Relaxed surfaces of Ga2VO4 (Imma)

Miller indices refer to the conventional cell with roughly a = 5.9 Å, b = 6.1 Å, c = 8.5 Å. A slab's termination, or an adsorbate's site, needn't be the most stable one. Unless it was free, the lattice is the bulk crystal's, which may come from another functional.

A (103) slab (40 Ga, 80 O and 20 V atoms), relaxed in r2SCAN:
140
Lattice="6.034 0 0 0 19.1536 0 0 0 27.1699" pbc="T T F"
Ga 4.525 8.937 6.871
O 4.525 4.443 7.341
V 4.525 2.41 7.544
Ga 1.508 17.033 7.635
O 3.135 10.257 7.826
O 5.916 10.257 7.826
O 3.126 0.987 7.912
O 5.925 0.987 7.912
O 1.508 15.027 7.854
O 1.508 5.55 8.044
O 4.525 15.083 8.131
Ga 0.011 4.486 8.53
Ga 3.006 4.486 8.53
V 1.508 9.452 8.494
Ga 0.055 14.093 8.63
Ga 2.962 14.093 8.63
V 4.525 18.924 8.566
Ga 1.508 1.303 8.745
Ga 4.525 10.936 8.831
O 1.508 3.191 9.042
O 4.525 12.772 9.109
O 1.508 12.87 9.184
O 0.236 8.071 9.317
O 2.781 8.071 9.317
O 3.189 17.578 9.33
O 5.862 17.578 9.33
O 4.525 3.207 9.37
V 1.508 6.72 9.737
V 4.525 16.231 9.825
O 0.002 5.373 10.265
O 3.015 5.373 10.265
O 1.508 10.156 10.421
O 3.039 14.948 10.409
O 6.012 14.948 10.409
O 1.508 0.478 10.488
O 4.525 0.48 10.497
O 4.525 10.071 10.524
Ga 1.508 11.983 10.801
Ga 4.525 2.301 10.941
V 1.508 4.057 11.019
Ga 0.005 8.867 11.008
Ga 3.012 8.867 11.008
Ga 0.004 18.417 11.049
Ga 3.013 18.417 11.049
V 4.525 13.633 11.068
Ga 4.525 5.827 11.269
Ga 1.508 15.41 11.351
O 4.525 7.655 11.638
O 1.508 7.632 11.66
O 1.508 17.244 11.688
O 4.525 17.194 11.698
O 3.02 12.419 11.825
O 6.031 12.419 11.825
O 0.027 2.827 11.858
O 2.99 2.827 11.858
V 4.525 11.065 12.326
V 1.508 1.463 12.359
O 3.026 0.142 12.843
O 6.025 0.142 12.843
O 0.004 9.725 12.809
O 3.013 9.725 12.809
O 1.508 4.912 12.963
O 4.525 4.931 12.95
O 1.508 14.498 13.003
O 4.525 14.488 12.994
Ga 1.508 6.787 13.32
Ga 4.525 16.353 13.374
Ga 0 3.705 13.585
Ga 3.017 3.705 13.585
V 4.525 8.485 13.558
Ga 0 13.282 13.585
Ga 3.017 13.282 13.585
V 1.508 18.079 13.612
Ga 4.525 0.624 13.849
Ga 1.508 10.211 13.795
O 1.508 2.48 14.219
O 4.525 2.499 14.207
O 1.508 12.076 14.176
O 4.525 12.066 14.167
O 0.009 7.269 14.326
O 3.008 7.269 14.326
O 3.021 16.84 14.36
O 6.03 16.84 14.36
V 4.525 5.948 14.811
V 1.508 15.5 14.843
O 3.044 4.584 15.311
O 6.007 4.584 15.311
O 0.003 14.145 15.344
O 3.014 14.145 15.344
O 4.525 9.321 15.481
O 1.508 9.37 15.472
O 1.508 18.91 15.532
O 4.525 18.932 15.509
Ga 4.525 11.155 15.819
Ga 1.508 1.584 15.9
V 4.525 3.354 16.15
Ga 3.021 8.147 16.121
Ga 6.03 8.147 16.121
V 1.508 12.931 16.102
Ga 1.508 5.11 16.228
Ga 3.022 17.698 16.161
Ga 6.029 17.698 16.161
Ga 4.525 14.581 16.368
O 1.508 16.493 16.646
O 1.508 6.93 16.673
O 4.525 6.933 16.682
O 4.525 16.408 16.749
O 0.022 11.617 16.76
O 2.995 11.617 16.76
O 3.019 2.038 16.904
O 6.032 2.038 16.904
V 1.508 10.333 17.345
V 4.525 0.691 17.432
O 1.508 4.204 17.799
O 0.172 8.987 17.84
O 2.845 8.987 17.84
O 3.253 18.494 17.852
O 5.798 18.494 17.852
O 4.525 13.695 17.985
O 4.525 4.22 18.127
O 1.508 13.793 18.061
Ga 1.508 15.628 18.339
Ga 4.525 6.108 18.425
Ga 3.072 12.471 18.539
Ga 5.979 12.471 18.539
Ga 3.028 2.925 18.639
Ga 6.023 2.925 18.639
V 1.508 7.64 18.604
V 4.525 17.113 18.675
O 1.508 11.482 19.038
O 4.525 1.86 19.125
O 0.109 6.424 19.257
O 2.908 6.424 19.257
O 4.525 11.538 19.315
O 0.118 16.308 19.344
O 2.899 16.308 19.344
Ga 4.525 9.532 19.535
V 1.508 5.001 19.625
O 1.508 2.968 19.829
Ga 1.508 17.628 20.299
